Relaxed structures from a DFT study of SiH3SiH2 adsorbed on Mo(110) precovered with 10.7 O per nm²

They can include metastable forms and reference structures, such as a clean host or a free molecule. Learned potentials proposed many of the starting structures, and made any amorphous part.

A slab (H5Mo64O12Si2), relaxed in rev-vdW-DF2 with the first 32 atoms held:
83
Lattice="10.9074 0 0 -3.6358 10.2836 0 0 0 25" pbc="T T F"
Mo 0 0 6
Mo 2.727 0 6
Mo 5.454 0 6
Mo 8.181 0 6
Mo -0.909 2.571 6
Mo 1.818 2.571 6
Mo 4.545 2.571 6
Mo 7.272 2.571 6
Mo -1.818 5.142 6
Mo 0.909 5.142 6
Mo 3.636 5.142 6
Mo 6.363 5.142 6
Mo -2.727 7.713 6
Mo 0 7.713 6
Mo 2.727 7.713 6
Mo 5.454 7.713 6
Mo 0.909 1.285 8.226
Mo 3.636 1.285 8.226
Mo 6.363 1.285 8.226
Mo 9.089 1.285 8.226
Mo 0 3.856 8.226
Mo 2.727 3.856 8.226
Mo 5.454 3.856 8.226
Mo 8.181 3.856 8.226
Mo -0.909 6.427 8.226
Mo 1.818 6.427 8.226
Mo 4.545 6.427 8.226
Mo 7.272 6.427 8.226
Mo -1.818 8.998 8.226
Mo 0.909 8.998 8.226
Mo 3.636 8.998 8.226
Mo 6.363 8.998 8.226
Mo 0.015 7.724 10.439
Mo 4.553 10.261 10.441
Mo 1.837 2.549 10.462
Mo 7.3 2.537 10.467
Mo -0.891 2.56 10.46
Mo 4.556 2.558 10.478
Mo -1.804 5.137 10.454
Mo 0.93 5.115 10.452
Mo 3.671 5.122 10.457
Mo 6.415 5.118 10.507
Mo -2.687 7.677 10.493
Mo 2.744 7.694 10.458
Mo 5.502 7.683 10.494
Mo -3.608 10.269 10.46
Mo -0.895 10.277 10.476
Mo 1.833 10.272 10.47
Mo 0.062 3.884 12.604
Mo 1.993 6.458 12.639
Mo 9.183 1.096 12.721
Mo 6.439 1.186 12.712
Mo 0.96 1.314 12.69
Mo 3.715 1.253 12.72
Mo 8.247 3.648 12.721
Mo 5.526 3.761 12.714
Mo 2.778 3.869 12.723
Mo -0.712 6.435 12.668
Mo 4.684 6.351 12.722
Mo 6.448 8.844 12.663
Mo 3.728 8.916 12.705
Mo -1.753 8.987 12.729
Mo 0.988 8.977 12.715
Mo 7.458 6.26 12.868
H 0.544 5.59 13.748
H 10.417 0.263 13.808
O 7.732 0.24 13.919
O 5.008 0.321 13.912
O 2.224 0.381 13.891
O 6.777 2.814 13.918
O 4.08 2.909 13.892
O 1.326 2.982 13.86
O 5.961 5.404 13.928
O 3.199 5.5 13.895
O 2.302 8.044 13.899
O 5.054 7.993 13.893
O 7.747 8.002 13.907
O -0.429 8.06 13.906
Si -1.764 5.108 14.549
Si 9.339 2.562 14.894
H -0.251 2.667 15.589
H 8.281 2.271 15.906
H -1.542 5.463 15.988

A slab (H5Mo64O12Si2), relaxed in rev-vdW-DF2 with the first 32 atoms held:
83
Lattice="10.9074 0 0 -3.6358 10.2836 0 0 0 25" pbc="T T F"
Mo 0 0 6
Mo 2.727 0 6
Mo 5.454 0 6
Mo 8.181 0 6
Mo -0.909 2.571 6
Mo 1.818 2.571 6
Mo 4.545 2.571 6
Mo 7.272 2.571 6
Mo -1.818 5.142 6
Mo 0.909 5.142 6
Mo 3.636 5.142 6
Mo 6.363 5.142 6
Mo -2.727 7.713 6
Mo 0 7.713 6
Mo 2.727 7.713 6
Mo 5.454 7.713 6
Mo 0.909 1.285 8.226
Mo 3.636 1.285 8.226
Mo 6.363 1.285 8.226
Mo 9.089 1.285 8.226
Mo 0 3.856 8.226
Mo 2.727 3.856 8.226
Mo 5.454 3.856 8.226
Mo 8.181 3.856 8.226
Mo -0.909 6.427 8.226
Mo 1.818 6.427 8.226
Mo 4.545 6.427 8.226
Mo 7.272 6.427 8.226
Mo -1.818 8.998 8.226
Mo 0.909 8.998 8.226
Mo 3.636 8.998 8.226
Mo 6.363 8.998 8.226
Mo 7.262 2.558 10.433
Mo -1.823 5.163 10.42
Mo 6.335 5.162 10.418
Mo 0.004 7.725 10.442
Mo 8.161 7.735 10.438
Mo 2.705 0.016 10.476
Mo 5.449 0.01 10.473
Mo 8.192 0 10.488
Mo 10.856 0.043 10.489
Mo 1.764 2.613 10.507
Mo 4.523 2.589 10.47
Mo 9.956 2.601 10.516
Mo 0.875 5.162 10.495
Mo 3.613 5.16 10.472
Mo 2.725 7.716 10.478
Mo 5.429 7.729 10.453
Mo 6.245 1.25 12.635
Mo 8.029 3.928 12.582
Mo 7.245 6.481 12.577
Mo -1.87 9.132 12.634
Mo 3.499 1.329 12.717
Mo 0.782 1.402 12.737
Mo 5.378 3.804 12.657
Mo 2.615 3.921 12.719
Mo 4.536 6.393 12.735
Mo 1.754 6.495 12.721
Mo -0.997 6.573 12.685
Mo 0.842 9.046 12.713
Mo 3.571 8.995 12.715
Mo 6.34 8.989 12.73
Mo -0.157 3.967 12.832
Mo 8.898 1.334 12.909
O 4.983 2.195 13.854
O 2.22 2.273 13.907
O 4.127 4.737 13.884
O 1.323 4.843 13.923
O 3.202 7.34 13.899
O 5.985 7.316 13.882
O 0.424 7.453 13.898
O 5.014 9.861 13.931
O -3.168 9.983 13.867
O -0.497 9.967 13.888
O 2.253 9.95 13.888
O -0.489 2.316 13.972
H -0.846 5.495 14.344
H 7.762 1.448 14.421
Si 8.465 5.468 14.544
Si 7.894 2.954 14.98
H 6.583 3.004 15.689
H 8.98 2.821 15.994
H 8.326 5.569 16.031

A slab (H5Mo64O12Si2), relaxed in rev-vdW-DF2 with the first 32 atoms held:
83
Lattice="10.9074 0 0 -3.6358 10.2836 0 0 0 25" pbc="T T F"
Mo 0 0 6
Mo 2.727 0 6
Mo 5.454 0 6
Mo 8.181 0 6
Mo -0.909 2.571 6
Mo 1.818 2.571 6
Mo 4.545 2.571 6
Mo 7.272 2.571 6
Mo -1.818 5.142 6
Mo 0.909 5.142 6
Mo 3.636 5.142 6
Mo 6.363 5.142 6
Mo -2.727 7.713 6
Mo 0 7.713 6
Mo 2.727 7.713 6
Mo 5.454 7.713 6
Mo 0.909 1.285 8.226
Mo 3.636 1.285 8.226
Mo 6.363 1.285 8.226
Mo 9.089 1.285 8.226
Mo 0 3.856 8.226
Mo 2.727 3.856 8.226
Mo 5.454 3.856 8.226
Mo 8.181 3.856 8.226
Mo -0.909 6.427 8.226
Mo 1.818 6.427 8.226
Mo 4.545 6.427 8.226
Mo 7.272 6.427 8.226
Mo -1.818 8.998 8.226
Mo 0.909 8.998 8.226
Mo 3.636 8.998 8.226
Mo 6.363 8.998 8.226
Mo 5.391 0.006 10.438
Mo 4.593 2.57 10.44
Mo 0.003 7.702 10.414
Mo 2.754 7.715 10.436
Mo 5.467 7.709 10.447
Mo 8.14 0.003 10.506
Mo 10.887 0.005 10.541
Mo -0.859 2.539 10.515
Mo 1.877 2.539 10.507
Mo 7.306 2.554 10.467
Mo -1.748 5.145 10.462
Mo 3.713 5.143 10.456
Mo 6.429 5.142 10.461
Mo 0.996 5.156 10.451
Mo -2.728 7.714 10.454
Mo -0.94 10.281 10.472
Mo 0.381 3.866 12.647
Mo 0.868 8.89 12.582
Mo 3.521 8.968 12.609
Mo 5.994 1.202 12.698
Mo 3.134 3.857 12.671
Mo 5.817 3.865 12.653
Mo 8.546 3.897 12.67
Mo -0.802 6.367 12.67
Mo 1.888 6.381 12.673
Mo 4.621 6.415 12.729
Mo 7.372 6.379 12.726
Mo -1.828 8.841 12.68
Mo 6.268 8.898 12.691
Mo 3.189 1.203 12.809
Mo 8.646 1.264 12.841
Mo 0.433 1.276 12.983
O 4.508 2.496 13.661
O 7.264 2.562 13.69
O 1.753 2.696 13.738
O -0.939 2.696 13.752
O 1.883 0.165 13.88
O 9.931 0.207 13.945
O 0.533 5.493 13.887
O 3.215 5.49 13.894
O 5.972 5.452 13.913
O 8.76 5.49 13.911
O 7.656 8.025 13.885
O 4.799 8.08 13.885
H 0.605 8.892 14.495
Si 2.06 9.569 14.794
H 2.677 8.565 15.724
H 3.673 1.428 16.063
H 5.996 2.239 16.136
Si 5.101 1.059 16.281
H 5.265 0.462 17.64

A slab (H5Mo64O12Si2), relaxed in rev-vdW-DF2 with the first 32 atoms held:
83
Lattice="10.9074 0 0 -3.6358 10.2836 0 0 0 25" pbc="T T F"
Mo 0 0 6
Mo 2.727 0 6
Mo 5.454 0 6
Mo 8.181 0 6
Mo -0.909 2.571 6
Mo 1.818 2.571 6
Mo 4.545 2.571 6
Mo 7.272 2.571 6
Mo -1.818 5.142 6
Mo 0.909 5.142 6
Mo 3.636 5.142 6
Mo 6.363 5.142 6
Mo -2.727 7.713 6
Mo 0 7.713 6
Mo 2.727 7.713 6
Mo 5.454 7.713 6
Mo 0.909 1.285 8.226
Mo 3.636 1.285 8.226
Mo 6.363 1.285 8.226
Mo 9.089 1.285 8.226
Mo 0 3.856 8.226
Mo 2.727 3.856 8.226
Mo 5.454 3.856 8.226
Mo 8.181 3.856 8.226
Mo -0.909 6.427 8.226
Mo 1.818 6.427 8.226
Mo 4.545 6.427 8.226
Mo 7.272 6.427 8.226
Mo -1.818 8.998 8.226
Mo 0.909 8.998 8.226
Mo 3.636 8.998 8.226
Mo 6.363 8.998 8.226
Mo 1.842 2.57 10.43
Mo 5.454 7.685 10.436
Mo -3.618 10.265 10.428
Mo -0.869 2.54 10.466
Mo 7.33 2.532 10.499
Mo 4.569 2.554 10.477
Mo -1.79 5.118 10.458
Mo 0.92 5.138 10.487
Mo 3.652 5.13 10.475
Mo 6.387 5.111 10.473
Mo -2.698 7.699 10.459
Mo 0.016 7.701 10.467
Mo 2.728 7.704 10.489
Mo -0.894 10.265 10.468
Mo 1.844 10.263 10.473
Mo 4.582 10.257 10.5
Mo 3.786 1.323 12.649
Mo 7.324 6.232 12.64
Mo -1.799 9.009 12.639
Mo 6.482 1.204 12.738
Mo 1.033 1.351 12.667
Mo 8.363 3.705 12.746
Mo 5.598 3.78 12.724
Mo 0.114 3.854 12.658
Mo 2.848 3.862 12.71
Mo 4.611 6.339 12.725
Mo -0.888 6.424 12.726
Mo 1.891 6.416 12.735
Mo 6.42 8.767 12.662
Mo 3.705 8.9 12.732
Mo 9.235 1.122 12.754
Mo 0.918 9.003 12.752
H 7.624 7.861 13.737
O 7.798 0.296 13.92
O 4.987 0.36 13.904
O 6.947 2.834 13.905
O 4.143 2.911 13.895
O 1.405 2.959 13.886
O 5.933 5.41 13.91
O 8.65 5.375 13.88
O 0.437 5.472 13.871
O 3.2 5.477 13.929
O 5 7.971 13.93
O -0.557 8.104 13.902
O 2.244 8.06 13.919
H 1.685 0.247 14.095
Si 10.844 0.013 14.496
Si 7.377 9.828 16.792
H -2.6 8.672 16.929
H 6.006 9.487 17.257
H 0.634 0.748 17.491

A slab (H5Mo64O12Si2), relaxed in rev-vdW-DF2 with the first 32 atoms held:
83
Lattice="10.9074 0 0 -3.6358 10.2836 0 0 0 25" pbc="T T F"
Mo 0 0 6
Mo 2.727 0 6
Mo 5.454 0 6
Mo 8.181 0 6
Mo -0.909 2.571 6
Mo 1.818 2.571 6
Mo 4.545 2.571 6
Mo 7.272 2.571 6
Mo -1.818 5.142 6
Mo 0.909 5.142 6
Mo 3.636 5.142 6
Mo 6.363 5.142 6
Mo -2.727 7.713 6
Mo 0 7.713 6
Mo 2.727 7.713 6
Mo 5.454 7.713 6
Mo 0.909 1.285 8.226
Mo 3.636 1.285 8.226
Mo 6.363 1.285 8.226
Mo 9.089 1.285 8.226
Mo 0 3.856 8.226
Mo 2.727 3.856 8.226
Mo 5.454 3.856 8.226
Mo 8.181 3.856 8.226
Mo -0.909 6.427 8.226
Mo 1.818 6.427 8.226
Mo 4.545 6.427 8.226
Mo 7.272 6.427 8.226
Mo -1.818 8.998 8.226
Mo 0.909 8.998 8.226
Mo 3.636 8.998 8.226
Mo 6.363 8.998 8.226
Mo 1.842 2.57 10.432
Mo 5.457 7.686 10.439
Mo -3.617 10.269 10.436
Mo -0.871 2.542 10.467
Mo 7.33 2.536 10.496
Mo 4.573 2.56 10.469
Mo -1.791 5.12 10.459
Mo 0.92 5.137 10.489
Mo 3.653 5.128 10.476
Mo 6.391 5.114 10.473
Mo -2.692 7.7 10.456
Mo 0.019 7.699 10.467
Mo 2.731 7.702 10.486
Mo -0.893 10.265 10.468
Mo 1.846 10.263 10.472
Mo 4.581 10.257 10.499
Mo 3.798 1.316 12.65
Mo 7.321 6.238 12.643
Mo 6.482 1.202 12.735
Mo 1.054 1.35 12.685
Mo 8.355 3.71 12.749
Mo 0.102 3.843 12.659
Mo 5.585 3.766 12.723
Mo 2.845 3.855 12.712
Mo 4.61 6.332 12.721
Mo -0.887 6.43 12.731
Mo 1.887 6.407 12.734
Mo 6.415 8.769 12.658
Mo 3.705 8.894 12.73
Mo -1.81 9.011 12.656
Mo 0.928 8.989 12.742
Mo 9.219 1.121 12.75
H 2.327 0.456 13.732
H 7.63 7.876 13.738
O 4.999 0.348 13.904
O 7.787 0.281 13.92
O 6.944 2.829 13.905
O 4.14 2.918 13.907
O 1.394 2.968 13.895
O 5.936 5.404 13.902
O 8.651 5.378 13.881
O 0.437 5.471 13.869
O 3.2 5.473 13.927
O 4.999 7.961 13.925
O -0.555 8.107 13.909
O 2.246 8.05 13.917
Si 10.833 0.032 14.461
Si -3.474 9.876 16.755
H -2.36 8.894 16.887
H 6.146 9.303 17.233
H 0.482 0.868 17.453

A slab (Mo64O12), relaxed in rev-vdW-DF2 with the first 32 atoms held:
76
Lattice="10.9074 0 0 -3.6358 10.2836 0 0 0 25" pbc="T T F"
Mo 0 0 6
Mo 2.727 0 6
Mo 5.454 0 6
Mo 8.181 0 6
Mo -0.909 2.571 6
Mo 1.818 2.571 6
Mo 4.545 2.571 6
Mo 7.272 2.571 6
Mo -1.818 5.142 6
Mo 0.909 5.142 6
Mo 3.636 5.142 6
Mo 6.363 5.142 6
Mo -2.727 7.713 6
Mo 0 7.713 6
Mo 2.727 7.713 6
Mo 5.454 7.713 6
Mo 0.909 1.285 8.226
Mo 3.636 1.285 8.226
Mo 6.363 1.285 8.226
Mo 9.089 1.285 8.226
Mo 0 3.856 8.226
Mo 2.727 3.856 8.226
Mo 5.454 3.856 8.226
Mo 8.181 3.856 8.226
Mo -0.909 6.427 8.226
Mo 1.818 6.427 8.226
Mo 4.545 6.427 8.226
Mo 7.272 6.427 8.226
Mo -1.818 8.998 8.226
Mo 0.909 8.998 8.226
Mo 3.636 8.998 8.226
Mo 6.363 8.998 8.226
Mo 7.272 2.577 10.448
Mo 9.088 5.133 10.446
Mo 6.335 5.176 10.428
Mo 8.153 7.721 10.449
Mo 2.695 0.02 10.495
Mo 5.439 0.004 10.481
Mo 10.86 0.024 10.473
Mo 1.781 2.608 10.487
Mo 4.533 2.592 10.481
Mo 9.971 2.582 10.47
Mo 0.891 5.147 10.484
Mo 3.623 5.161 10.479
Mo -0.018 7.718 10.464
Mo 2.725 7.713 10.476
Mo 5.428 7.727 10.458
Mo 4.547 10.279 10.471
Mo 6.287 1.247 12.64
Mo 8.083 3.922 12.555
Mo 7.29 6.429 12.573
Mo -0.962 6.585 12.627
Mo -1.869 9.119 12.649
Mo 3.505 1.349 12.735
Mo 0.798 1.431 12.704
Mo 5.42 3.794 12.669
Mo 2.632 3.929 12.719
Mo 1.774 6.526 12.721
Mo 3.57 8.972 12.719
Mo 6.348 9.002 12.724
Mo 0.852 9.06 12.741
Mo 8.903 1.284 12.793
Mo -0.094 4.001 12.803
Mo 4.556 6.381 12.75
O 9.406 2.963 13.819
O -3.189 10.055 13.843
O 5.01 2.18 13.859
O 2.182 2.292 13.909
O 4.143 4.729 13.886
O 1.278 4.876 13.908
O 3.223 7.333 13.922
O 6.056 7.302 13.853
O 0.373 7.413 13.889
O -0.504 9.975 13.896
O 2.279 9.959 13.896
O 4.994 9.96 13.902
